Relaxed structures: Pm-3m Sc3InN(100) on F-43m BAs(110)

5 cells of Sc3InN(100) on 6 of BAs(110), with [02-1] along [001]; the film is strained by +1.8% and −4.0% in the plane and +1.0% along its normal. The learned potential PET-MAD placed the film on the substrate, for up to three pairs of terminations. DFT then relaxed up to 6 Å on each side of the interface, with the rest of the substrate held and the rest of the film rigid, and the same atoms of each slab alone.

The interface (84 As, 84 B, 15 In, 15 N and 45 Sc atoms), relaxed in r2SCAN+rVV10:
243
Lattice="0 9.5609 0 -10.1409 0 0 0 0 50.4" pbc="T T F"
As -6.764 1.116 7.351
As -3.384 1.116 7.351
As -0.003 1.116 7.351
As -6.764 5.897 7.351
As -3.384 5.897 7.351
As -0.003 5.897 7.351
B -8.454 2.119 7.878
B -5.073 2.119 7.878
B -1.693 2.119 7.878
B -8.454 6.899 7.878
B -5.073 6.899 7.878
B -1.693 6.899 7.878
As -8.451 3.611 9.192
As -5.071 3.611 9.192
As -1.69 3.611 9.192
B -6.762 4.776 9.177
B -3.381 4.776 9.177
B -0.001 4.776 9.177
As -8.451 8.392 9.192
As -5.071 8.392 9.192
As -1.69 8.392 9.192
B -6.762 9.556 9.177
B -3.381 9.556 9.177
B -0.001 9.556 9.177
As -10.138 1.188 10.878
As -6.758 1.188 10.878
As -3.378 1.188 10.878
B -8.448 2.383 10.895
B -5.068 2.383 10.895
B -1.688 2.383 10.895
As -10.138 5.969 10.878
As -6.758 5.969 10.878
As -3.378 5.969 10.878
B -8.448 7.164 10.895
B -5.068 7.164 10.895
B -1.688 7.164 10.895
B -6.761 0 12.571
B -3.38 0 12.571
B 0 0 12.571
As -8.451 3.585 12.571
As -5.07 3.585 12.571
As -1.69 3.585 12.571
B -6.761 4.78 12.571
B -3.38 4.78 12.571
B 0 4.78 12.571
As -8.451 8.366 12.571
As -5.07 8.366 12.571
As -1.69 8.366 12.571
As -6.761 1.195 14.261
As -3.38 1.195 14.261
As 0 1.195 14.261
B -8.451 2.39 14.261
B -5.07 2.39 14.261
B -1.69 2.39 14.261
As -6.761 5.976 14.261
As -3.38 5.976 14.261
As 0 5.976 14.261
B -8.451 7.171 14.261
B -5.07 7.171 14.261
B -1.69 7.171 14.261
B -6.761 0 15.951
B -3.38 0 15.951
B 0 0 15.951
As -8.451 3.585 15.951
As -5.07 3.585 15.951
As -1.69 3.585 15.951
B -6.761 4.78 15.951
B -3.38 4.78 15.951
B 0 4.78 15.951
As -8.451 8.366 15.951
As -5.07 8.366 15.951
As -1.69 8.366 15.951
As -6.761 1.195 17.641
As -3.38 1.195 17.641
As 0 1.195 17.641
B -8.451 2.39 17.641
B -5.07 2.39 17.641
B -1.69 2.39 17.641
As -6.761 5.976 17.641
As -3.38 5.976 17.641
As 0 5.976 17.641
B -8.451 7.171 17.641
B -5.07 7.171 17.641
B -1.69 7.171 17.641
B -6.761 0 19.331
B -3.38 0 19.331
B 0 0 19.331
As -8.451 3.585 19.331
As -5.07 3.585 19.331
As -1.69 3.585 19.331
B -6.761 4.78 19.331
B -3.38 4.78 19.331
B 0 4.78 19.331
As -8.451 8.366 19.331
As -5.07 8.366 19.331
As -1.69 8.366 19.331
As -6.761 1.195 21.021
As -3.38 1.195 21.021
As 0 1.195 21.021
B -8.451 2.39 21.021
B -5.07 2.39 21.021
B -1.69 2.39 21.021
As -6.761 5.976 21.021
As -3.38 5.976 21.021
As 0 5.976 21.021
B -8.451 7.171 21.021
B -5.07 7.171 21.021
B -1.69 7.171 21.021
B -6.761 0 22.712
B -3.38 0 22.712
B 0 0 22.712
As -8.451 3.585 22.712
As -5.07 3.585 22.712
As -1.69 3.585 22.712
B -6.761 4.78 22.712
B -3.38 4.78 22.712
B 0 4.78 22.712
As -8.451 8.366 22.712
As -5.07 8.366 22.712
As -1.69 8.366 22.712
As -6.761 1.195 24.402
As -3.38 1.195 24.402
As 0 1.195 24.402
B -8.451 2.39 24.402
B -5.07 2.39 24.402
B -1.69 2.39 24.402
As -6.761 5.976 24.402
As -3.38 5.976 24.402
As 0 5.976 24.402
B -8.451 7.171 24.402
B -5.07 7.171 24.402
B -1.69 7.171 24.402
B -3.381 0.004 26.1
As -8.447 3.586 26.065
As -5.07 3.588 26.087
As -1.685 3.575 26.112
B -6.759 4.781 26.079
B -3.378 4.779 26.118
B -0.002 4.776 26.089
As -8.463 8.375 26.057
As -5.065 8.363 26.099
As -1.702 8.355 26.098
B -6.76 9.546 26.07
B -0.01 9.556 26.107
B -8.422 2.37 27.707
B -8.479 7.183 27.696
As -10.107 1.194 27.823
As -6.741 1.166 27.752
As -3.39 1.223 27.823
B -5.103 2.396 27.766
B -1.666 2.378 27.817
As -6.802 5.993 27.769
As -0.003 5.955 27.8
B -5.079 7.128 27.757
B -1.696 7.127 27.762
As -3.398 5.934 27.875
B -3.342 9.447 29.336
As -8.477 3.554 29.369
As -5.244 3.602 29.428
As -8.352 8.285 29.416
As -1.604 8.384 29.414
B -6.743 0.079 29.491
B -10.121 4.811 29.491
B -6.887 4.902 29.474
As -5.011 8.287 29.536
B -10.099 0.068 29.599
As -1.748 3.555 29.556
B -3.449 4.741 29.608
Sc -8.427 1.113 31.18
Sc -6.688 6.908 31.451
Sc -9.873 7.853 31.576
Sc -5.59 0.359 31.688
Sc -1.231 1.811 31.683
Sc -4.071 3.249 31.709
Sc -7.278 4.005 31.671
Sc -3.573 6.079 31.712
Sc -0.545 4.824 31.8
Sc -2.695 8.795 31.797
N -3.417 1.237 32.04
N -9.629 2.85 32.075
N -5.426 5.117 32.104
N -1.539 6.752 32.108
N -7.494 8.876 32.082
In -8.566 5.92 34.042
In -0.479 0.148 34.149
Sc -3.483 1.177 34.121
In -6.49 2.127 34.112
Sc -9.484 2.977 34.078
Sc -5.517 5.023 34.119
Sc -1.489 6.889 34.139
In -4.535 7.886 34.144
Sc -7.608 8.825 34.073
In -2.445 4.018 34.164
Sc -5.517 0.197 36.376
Sc -8.557 1.153 36.376
N -3.489 1.152 36.375
Sc -1.461 2.11 36.376
N -9.573 3.064 36.375
Sc -4.501 3.065 36.376
Sc -7.545 4.022 36.376
N -5.517 4.976 36.375
Sc -0.444 4.977 36.376
Sc -3.489 5.934 36.376
Sc -6.529 6.89 36.376
N -1.46 6.888 36.375
Sc -9.574 7.846 36.376
N -7.545 8.8 36.375
Sc -2.472 8.802 36.376
In -0.443 0.195 38.58
Sc -3.486 1.153 38.614
In -6.527 2.107 38.58
Sc -9.571 3.066 38.614
In -2.471 4.02 38.58
Sc -5.514 4.978 38.614
In -8.556 5.932 38.58
Sc -1.458 6.89 38.614
In -4.499 7.844 38.58
Sc -7.543 8.802 38.614
N -3.487 1.149 40.839
N -9.572 3.061 40.839
N -5.516 4.973 40.839
N -1.459 6.886 40.839
N -7.544 8.798 40.839
Sc -5.516 0.195 40.858
Sc -8.554 1.152 40.855
Sc -1.459 2.107 40.858
Sc -4.498 3.064 40.855
Sc -7.544 4.019 40.858
Sc -0.441 4.976 40.855
Sc -3.487 5.931 40.858
Sc -6.526 6.889 40.855
Sc -9.572 7.844 40.858
Sc -2.47 8.801 40.855
In -0.444 0.194 42.967
Sc -3.487 1.153 43.045
In -6.528 2.106 42.967
Sc -9.572 3.065 43.045
In -2.472 4.018 42.967
Sc -5.516 4.977 43.045
In -8.556 5.93 42.967
Sc -1.459 6.889 43.045
In -4.5 7.843 42.967
Sc -7.544 8.801 43.045

The strained slab of Pm-3m Sc3InN(100) alone (15 In, 15 N and 45 Sc atoms), relaxed in r2SCAN+rVV10:
75
Lattice="0 9.5609 0 -10.1409 0 0 0 0 25.6" pbc="T T F"
Sc -5.533 0.179 7.25
Sc -8.58 1.137 7.163
Sc -1.477 2.093 7.249
Sc -4.523 3.049 7.163
Sc -7.562 4.004 7.25
Sc -0.467 4.961 7.166
Sc -3.505 5.915 7.25
Sc -6.552 6.873 7.166
Sc -9.59 7.828 7.25
Sc -2.495 8.786 7.164
N -3.506 1.135 7.338
N -9.592 3.046 7.337
N -5.535 4.958 7.338
N -1.478 6.871 7.338
N -7.563 8.783 7.338
In -0.46 0.182 9.505
Sc -3.504 1.141 9.525
In -6.544 2.094 9.505
Sc -9.588 3.052 9.526
In -2.487 4.007 9.507
Sc -5.531 4.963 9.527
In -8.572 5.919 9.505
Sc -1.476 6.877 9.526
In -4.515 7.831 9.506
Sc -7.561 8.789 9.526
Sc -5.533 0.184 11.768
Sc -8.573 1.14 11.768
N -3.505 1.139 11.767
Sc -1.477 2.097 11.768
N -9.589 3.051 11.767
Sc -4.517 3.052 11.768
Sc -7.562 4.009 11.768
N -5.533 4.963 11.767
Sc -0.461 4.965 11.768
Sc -3.505 5.921 11.768
Sc -6.545 6.877 11.768
N -1.476 6.875 11.767
Sc -9.59 7.833 11.768
N -7.561 8.787 11.767
Sc -2.489 8.789 11.768
In -0.459 0.182 13.972
Sc -3.502 1.14 14.006
In -6.544 2.095 13.972
Sc -9.587 3.053 14.006
In -2.487 4.007 13.972
Sc -5.531 4.965 14.006
In -8.572 5.919 13.972
Sc -1.474 6.877 14.006
In -4.516 7.831 13.972
Sc -7.559 8.789 14.006
Sc -5.532 0.182 16.25
Sc -8.57 1.139 16.247
N -3.504 1.136 16.23
Sc -1.475 2.094 16.25
N -9.588 3.048 16.23
Sc -4.514 3.051 16.247
Sc -7.56 4.006 16.25
N -5.532 4.96 16.23
Sc -0.458 4.963 16.247
Sc -3.504 5.918 16.25
Sc -6.542 6.876 16.247
N -1.475 6.873 16.23
Sc -9.588 7.831 16.25
N -7.56 8.785 16.23
Sc -2.486 8.788 16.247
In -0.46 0.181 18.359
Sc -3.504 1.14 18.437
In -6.544 2.093 18.359
Sc -9.588 3.052 18.437
In -2.488 4.005 18.359
Sc -5.532 4.964 18.437
In -8.572 5.918 18.359
Sc -1.475 6.876 18.437
In -4.516 7.83 18.359
Sc -7.56 8.788 18.437

The interface (84 As, 84 B, 15 In, 15 N and 45 Sc atoms), relaxed in r2SCAN+rVV10:
243
Lattice="0 9.5609 0 -10.1409 0 0 0 0 50.4" pbc="T T F"
As -6.764 1.116 7.365
As -3.384 1.116 7.365
As -0.003 1.116 7.365
As -6.764 5.897 7.365
As -3.384 5.897 7.365
As -0.003 5.897 7.365
B -8.454 2.119 7.891
B -5.073 2.119 7.891
B -1.693 2.119 7.891
B -8.454 6.899 7.891
B -5.073 6.899 7.891
B -1.693 6.899 7.891
As -8.451 3.611 9.206
As -5.071 3.611 9.206
As -1.69 3.611 9.206
B -6.762 4.776 9.191
B -3.381 4.776 9.191
B -0.001 4.776 9.191
As -8.451 8.392 9.206
As -5.071 8.392 9.206
As -1.69 8.392 9.206
B -6.762 9.556 9.191
B -3.381 9.556 9.191
B -0.001 9.556 9.191
As -10.138 1.188 10.892
As -6.758 1.188 10.892
As -3.378 1.188 10.892
B -8.448 2.383 10.909
B -5.068 2.383 10.909
B -1.688 2.383 10.909
As -10.138 5.969 10.892
As -6.758 5.969 10.892
As -3.378 5.969 10.892
B -8.448 7.164 10.909
B -5.068 7.164 10.909
B -1.688 7.164 10.909
B -6.761 0 12.584
B -3.38 0 12.584
B 0 0 12.584
As -8.451 3.585 12.584
As -5.07 3.585 12.584
As -1.69 3.585 12.584
B -6.761 4.78 12.584
B -3.38 4.78 12.584
B 0 4.78 12.584
As -8.451 8.366 12.584
As -5.07 8.366 12.584
As -1.69 8.366 12.584
As -6.761 1.195 14.274
As -3.38 1.195 14.274
As 0 1.195 14.274
B -8.451 2.39 14.274
B -5.07 2.39 14.274
B -1.69 2.39 14.274
As -6.761 5.976 14.274
As -3.38 5.976 14.274
As 0 5.976 14.274
B -8.451 7.171 14.274
B -5.07 7.171 14.274
B -1.69 7.171 14.274
B -6.761 0 15.964
B -3.38 0 15.964
B 0 0 15.964
As -8.451 3.585 15.964
As -5.07 3.585 15.964
As -1.69 3.585 15.964
B -6.761 4.78 15.964
B -3.38 4.78 15.964
B 0 4.78 15.964
As -8.451 8.366 15.964
As -5.07 8.366 15.964
As -1.69 8.366 15.964
As -6.761 1.195 17.655
As -3.38 1.195 17.655
As 0 1.195 17.655
B -8.451 2.39 17.655
B -5.07 2.39 17.655
B -1.69 2.39 17.655
As -6.761 5.976 17.655
As -3.38 5.976 17.655
As 0 5.976 17.655
B -8.451 7.171 17.655
B -5.07 7.171 17.655
B -1.69 7.171 17.655
B -6.761 0 19.345
B -3.38 0 19.345
B 0 0 19.345
As -8.451 3.585 19.345
As -5.07 3.585 19.345
As -1.69 3.585 19.345
B -6.761 4.78 19.345
B -3.38 4.78 19.345
B 0 4.78 19.345
As -8.451 8.366 19.345
As -5.07 8.366 19.345
As -1.69 8.366 19.345
As -6.761 1.195 21.035
As -3.38 1.195 21.035
As 0 1.195 21.035
B -8.451 2.39 21.035
B -5.07 2.39 21.035
B -1.69 2.39 21.035
As -6.761 5.976 21.035
As -3.38 5.976 21.035
As 0 5.976 21.035
B -8.451 7.171 21.035
B -5.07 7.171 21.035
B -1.69 7.171 21.035
B -6.761 0 22.725
B -3.38 0 22.725
B 0 0 22.725
As -8.451 3.585 22.725
As -5.07 3.585 22.725
As -1.69 3.585 22.725
B -6.761 4.78 22.725
B -3.38 4.78 22.725
B 0 4.78 22.725
As -8.451 8.366 22.725
As -5.07 8.366 22.725
As -1.69 8.366 22.725
As -6.761 1.195 24.415
As -3.38 1.195 24.415
As 0 1.195 24.415
B -8.451 2.39 24.415
B -5.07 2.39 24.415
B -1.69 2.39 24.415
As -6.761 5.976 24.415
As -3.38 5.976 24.415
As 0 5.976 24.415
B -8.451 7.171 24.415
B -5.07 7.171 24.415
B -1.69 7.171 24.415
B -3.385 0.003 26.098
B -0.015 0.002 26.122
As -8.449 3.562 26.097
As -5.072 3.575 26.09
As -1.687 3.583 26.118
B -10.132 4.771 26.09
B -6.769 4.763 26.114
B -3.383 4.764 26.1
As -8.455 8.377 26.103
As -5.081 8.364 26.101
As -1.702 8.374 26.092
B -6.761 9.559 26.115
B -5.062 2.355 27.742
B -1.709 7.139 27.716
B -8.446 7.16 27.747
As -6.747 1.174 27.843
As -3.368 1.173 27.83
B -8.455 2.346 27.754
B -1.7 2.392 27.818
As -6.79 5.955 27.833
As -3.414 5.981 27.786
As 0 5.982 27.773
B -5.105 7.133 27.75
As -0.01 1.197 27.863
As -8.551 3.511 29.444
As -5.149 3.56 29.378
B -10.132 4.823 29.436
B -3.363 9.461 29.415
As -1.739 3.707 29.497
B -6.859 4.708 29.477
B -3.463 4.837 29.478
As -1.624 8.224 29.475
As -8.394 8.346 29.463
As -5.016 8.28 29.453
B -10.115 9.456 29.467
B -6.682 9.556 29.56
Sc -0.869 5.924 31.453
Sc -2.607 0.107 31.637
Sc -6.836 7.822 31.607
In -5.84 1.137 31.678
Sc -8.843 1.988 31.706
In -3.858 6.772 31.699
Sc -4.798 4.026 31.802
In -7.806 4.987 31.811
In -1.749 2.955 31.994
In -9.82 8.779 31.957
Sc -3.833 2.011 33.93
Sc -9.84 3.996 33.916
Sc -8.869 6.85 33.949
Sc -4.787 8.715 33.935
N -2.8 0.119 34.028
Sc -7.811 0.154 34.02
Sc -0.75 1.091 34.026
N -8.858 2.056 34.01
Sc -6.837 3.008 33.96
N -4.805 3.964 34.041
Sc -2.764 4.931 34.006
Sc -5.833 5.883 34.016
N -0.729 5.884 34.023
N -6.827 7.799 34.005
Sc -1.765 7.771 33.955
Sc -2.787 0.129 36.21
In -5.815 1.089 36.225
Sc -8.86 2.07 36.212
In -1.763 3.006 36.225
Sc -4.798 3.945 36.218
In -7.844 4.925 36.227
Sc -0.74 5.874 36.21
In -3.792 6.828 36.226
Sc -6.828 7.79 36.213
In -9.871 8.745 36.232
Sc -7.843 0.138 38.453
N -2.775 0.137 38.453
Sc -0.747 1.095 38.454
N -8.859 2.049 38.453
Sc -3.787 2.05 38.453
Sc -6.832 3.007 38.454
Sc -9.872 3.963 38.453
N -4.803 3.961 38.453
Sc -2.776 4.919 38.454
Sc -5.815 5.875 38.453
N -0.747 5.873 38.453
Sc -8.86 6.831 38.454
N -6.831 7.785 38.453
Sc -1.759 7.787 38.453
Sc -4.804 8.743 38.454
Sc -2.775 0.138 40.696
In -5.814 1.093 40.714
Sc -8.859 2.051 40.696
In -1.757 3.005 40.714
Sc -4.803 3.963 40.696
In -7.842 4.917 40.714
Sc -0.746 5.875 40.696
In -3.785 6.829 40.714
Sc -6.831 7.787 40.696
In -9.87 8.741 40.714
N -2.778 0.132 42.884
N -8.862 2.044 42.884
N -4.806 3.957 42.884
N -0.75 5.869 42.884
N -6.834 7.781 42.884
Sc -0.748 1.09 42.973
Sc -6.833 3.002 42.973
Sc -2.776 4.914 42.973
Sc -8.861 6.826 42.973
Sc -4.805 8.739 42.973
Sc -7.852 0.135 43.06
Sc -3.795 2.047 43.06
Sc -9.88 3.959 43.06
Sc -5.824 5.871 43.06
Sc -1.767 7.783 43.06

The strained slab of Pm-3m Sc3InN(100) alone (15 In, 15 N and 45 Sc atoms), relaxed in r2SCAN+rVV10:
75
Lattice="0 9.5609 0 -10.1409 0 0 0 0 25.6" pbc="T T F"
Sc -2.795 0.106 7.127
Sc -8.88 2.018 7.127
Sc -4.823 3.93 7.127
Sc -0.767 5.842 7.127
Sc -6.851 7.755 7.127
In -5.837 1.063 7.236
In -1.781 2.974 7.236
In -7.866 4.887 7.236
In -3.809 6.799 7.236
In -9.893 8.711 7.236
Sc -7.865 0.106 9.332
Sc -0.767 1.062 9.345
Sc -3.809 2.018 9.332
Sc -6.851 2.975 9.345
Sc -9.894 3.931 9.333
Sc -2.795 4.887 9.345
Sc -5.837 5.843 9.332
Sc -8.88 6.799 9.345
Sc -1.781 7.755 9.332
Sc -4.823 8.711 9.345
N -2.795 0.106 9.361
N -8.88 2.018 9.361
N -4.823 3.931 9.361
N -0.767 5.843 9.361
N -6.851 7.755 9.361
Sc -2.795 0.106 11.59
In -5.838 1.062 11.61
Sc -8.88 2.018 11.59
In -1.781 2.975 11.61
Sc -4.824 3.931 11.59
In -7.866 4.887 11.61
Sc -0.767 5.843 11.59
In -3.81 6.799 11.61
Sc -6.852 7.755 11.59
In -9.894 8.711 11.61
Sc -7.864 0.107 13.831
N -2.796 0.106 13.831
Sc -0.768 1.064 13.832
N -8.88 2.018 13.831
Sc -3.808 2.019 13.831
Sc -6.853 2.976 13.832
Sc -9.893 3.932 13.831
N -4.824 3.93 13.831
Sc -2.797 4.888 13.832
Sc -5.836 5.844 13.831
N -0.768 5.842 13.831
Sc -8.881 6.8 13.832
N -6.852 7.755 13.831
Sc -1.78 7.756 13.831
Sc -4.825 8.713 13.832
Sc -2.796 0.107 16.075
In -5.835 1.062 16.092
Sc -8.88 2.02 16.075
In -1.778 2.974 16.092
Sc -4.824 3.932 16.075
In -7.863 4.886 16.092
Sc -0.767 5.844 16.075
In -3.807 6.798 16.092
Sc -6.852 7.756 16.075
In -9.891 8.71 16.092
N -2.799 0.101 18.263
N -8.883 2.013 18.263
N -4.827 3.926 18.263
N -0.771 5.838 18.263
N -6.855 7.75 18.263
Sc -7.873 0.104 18.438
Sc -0.769 1.059 18.352
Sc -3.817 2.016 18.438
Sc -6.854 2.971 18.352
Sc -9.901 3.928 18.438
Sc -2.798 4.883 18.352
Sc -5.845 5.84 18.438
Sc -8.882 6.795 18.352
Sc -1.788 7.752 18.438
Sc -4.826 8.708 18.352
